Relaxed structures: I-42d MgGeAs2(001) on Pnma YCuS2(100)

2 cells of MgGeAs2(001) on 3 of YCuS2(100), with [010] along [001]; the film is strained by +4.8% and −0.8% in the plane and −2.6% along its normal. The learned potential PET-MAD placed the film on the substrate, for up to three pairs of terminations. DFT then relaxed up to 6 Å on each side of the interface, with the rest of the substrate held and the rest of the film rigid, and the same atoms of each slab alone.

The interface (32 As, 18 Cu, 16 Ge, 16 Mg, 36 S and 18 Y atoms), relaxed in r2SCAN+rVV10:
136
Lattice="0 6.2292 0 -11.7902 0 0 0 0 56" pbc="T T F"
S -8.839 4.713 7.282
S -4.909 4.713 7.282
S -0.979 4.713 7.282
Y -10.805 6.043 8.338
Y -6.875 6.043 8.338
Y -2.945 6.043 8.338
Cu -8.83 3.857 9.387
Cu -4.9 3.857 9.387
Cu -0.97 3.857 9.387
S -8.843 1.51 9.49
S -4.913 1.51 9.49
S -0.983 1.51 9.49
Cu -10.807 2.311 10.614
Cu -6.877 2.311 10.614
Cu -2.947 2.311 10.614
S -10.805 4.642 10.599
S -6.875 4.642 10.599
S -2.945 4.642 10.599
Y -8.842 6.207 11.823
Y -4.912 6.207 11.823
Y -0.982 6.207 11.823
S -10.808 1.491 12.755
S -6.878 1.491 12.755
S -2.948 1.491 12.755
S -8.843 4.606 13.986
S -4.913 4.606 13.986
S -0.983 4.606 13.986
Y -10.808 3.086 14.927
Y -6.878 3.086 14.927
Y -2.948 3.086 14.927
Cu -8.843 5.463 16.102
Cu -4.913 5.463 16.102
Cu -0.983 5.463 16.102
S -8.843 1.57 16.206
S -4.913 1.57 16.206
S -0.983 1.57 16.206
S -10.808 4.659 17.234
S -6.878 4.659 17.234
S -2.948 4.659 17.234
Cu -10.808 0.766 17.338
Cu -6.878 0.766 17.338
Cu -2.948 0.766 17.338
Y -8.843 3.143 18.513
Y -4.913 3.143 18.513
Y -0.983 3.143 18.513
S -10.808 1.623 19.454
S -6.878 1.623 19.454
S -2.948 1.623 19.454
S -8.843 4.738 20.685
S -4.913 4.738 20.685
S -0.983 4.738 20.685
Y -10.824 0.021 21.609
Y -6.865 0.019 21.622
Y -2.948 0.034 21.639
S -8.841 1.596 22.836
S -0.976 1.576 22.829
Cu -8.838 3.934 22.823
Cu -4.923 3.89 22.818
Cu -0.97 3.916 22.819
S -4.934 1.538 22.921
Cu -2.931 2.408 23.902
S -10.797 4.697 23.939
S -2.949 4.731 23.933
Cu -10.837 2.358 24.021
Cu -6.872 2.366 24.03
S -6.896 4.704 23.985
Y -8.905 0.143 25.052
Y -0.948 0.069 25.215
Y -4.894 6.198 25.275
S -2.98 1.606 26.023
S -6.938 1.506 26.153
S -10.782 1.56 26.151
As -1.213 4.659 27.512
As -5.202 4.437 27.631
Mg -1.984 2.244 28.135
Mg -7.313 2.871 28.205
Ge -11.192 5.433 28.646
Ge -4.359 0.203 28.834
As -3.749 3.86 29.526
As -9.377 4.128 29.575
As -0.298 1.109 29.765
As -6.394 1.067 29.877
Mg -2.173 5.793 30.767
Ge -10.826 2.727 31.047
Mg -8.041 5.765 31.125
Ge -5.141 2.645 31.173
As -0.652 4.122 32.301
As -3.527 1.287 32.395
As -9.448 1.332 32.452
As -6.513 4.114 32.484
Mg -10.906 5.808 33.743
Mg -5.011 5.808 33.743
Ge -7.962 2.691 33.77
Ge -2.067 2.691 33.77
As -6.623 1.139 35.108
As -0.728 1.139 35.108
As -9.291 4.252 35.109
As -3.396 4.252 35.109
Ge -7.958 5.812 36.445
Ge -2.063 5.812 36.445
Mg -10.905 2.695 36.474
Mg -5.01 2.695 36.474
As -9.435 0.955 37.807
As -3.54 0.955 37.807
As -6.488 4.43 37.803
As -0.593 4.43 37.803
Mg -7.958 2.693 39.137
Mg -2.063 2.693 39.137
Ge -10.91 5.805 39.164
Ge -5.014 5.805 39.164
As -6.343 1.138 40.502
As -0.448 1.138 40.502
As -9.571 4.253 40.501
As -3.676 4.253 40.501
Ge -10.906 2.697 41.839
Ge -5.011 2.697 41.839
Mg -7.958 5.809 41.867
Mg -2.063 5.809 41.867
As -9.435 1.315 43.197
As -3.54 1.315 43.197
As -6.487 4.069 43.2
As -0.592 4.069 43.2
Ge -7.944 2.7 44.531
Ge -2.049 2.7 44.531
Mg -10.932 5.789 44.574
Mg -5.037 5.789 44.574
As -6.614 1.197 45.948
As -0.719 1.197 45.948
As -9.269 4.212 45.926
As -3.374 4.212 45.926
Ge -8.378 6.163 47.054
Ge -2.483 6.163 47.054
Mg -10.544 2.407 47.338
Mg -4.649 2.407 47.338
As -9.845 0.367 48.719
As -3.95 0.367 48.719

The strained slab of I-42d MgGeAs2(001) alone (32 As, 16 Ge and 16 Mg atoms), relaxed in r2SCAN+rVV10:
64
Lattice="0 6.2292 0 -11.7902 0 0 0 0 34.56" pbc="T T F"
As -1.284 4.838 6.564
As -4.996 4.313 6.894
Mg -1.987 2.482 7.527
Ge -4.262 0.195 7.903
Ge -11.337 5.37 7.908
Mg -7.146 3.334 8.083
As -0.303 1.158 8.987
As -3.691 3.963 8.957
As -9.493 4.232 9.006
As -6.3 1.056 9.056
Mg -2.088 5.844 10.134
Ge -10.846 2.706 10.387
Mg -8.011 5.877 10.431
Ge -5.095 2.614 10.491
As -3.52 1.262 11.737
As -0.649 4.102 11.651
As -9.46 1.324 11.792
As -6.531 4.09 11.751
Ge -7.98 2.69 13.094
Ge -2.085 2.69 13.094
Mg -10.924 5.807 13.067
Mg -5.029 5.807 13.067
As -6.641 1.138 14.431
As -0.746 1.138 14.431
As -9.309 4.252 14.432
As -3.413 4.252 14.432
Mg -10.923 2.694 15.797
Mg -5.028 2.694 15.797
Ge -7.976 5.811 15.769
Ge -2.081 5.811 15.769
As -9.453 0.954 17.131
As -3.558 0.954 17.131
As -6.505 4.429 17.127
As -0.61 4.429 17.127
Mg -7.976 2.692 18.461
Mg -2.081 2.692 18.461
Ge -10.927 5.804 18.488
Ge -5.032 5.804 18.488
As -6.361 1.137 19.826
As -0.466 1.137 19.826
As -9.589 4.252 19.825
As -3.694 4.252 19.825
Ge -10.924 2.696 21.163
Ge -5.029 2.696 21.163
Mg -7.975 5.808 21.191
Mg -2.08 5.808 21.191
As -9.453 1.315 22.521
As -3.558 1.315 22.521
As -6.505 4.068 22.524
As -0.61 4.068 22.524
Ge -7.962 2.699 23.855
Ge -2.067 2.699 23.855
Mg -10.95 5.788 23.898
Mg -5.055 5.788 23.898
As -6.632 1.196 25.271
As -0.737 1.196 25.271
As -9.287 4.211 25.25
As -3.392 4.211 25.25
Ge -8.396 6.162 26.378
Ge -2.5 6.162 26.378
Mg -10.561 2.406 26.661
Mg -4.666 2.406 26.661
As -9.863 0.366 28.043
As -3.968 0.366 28.043
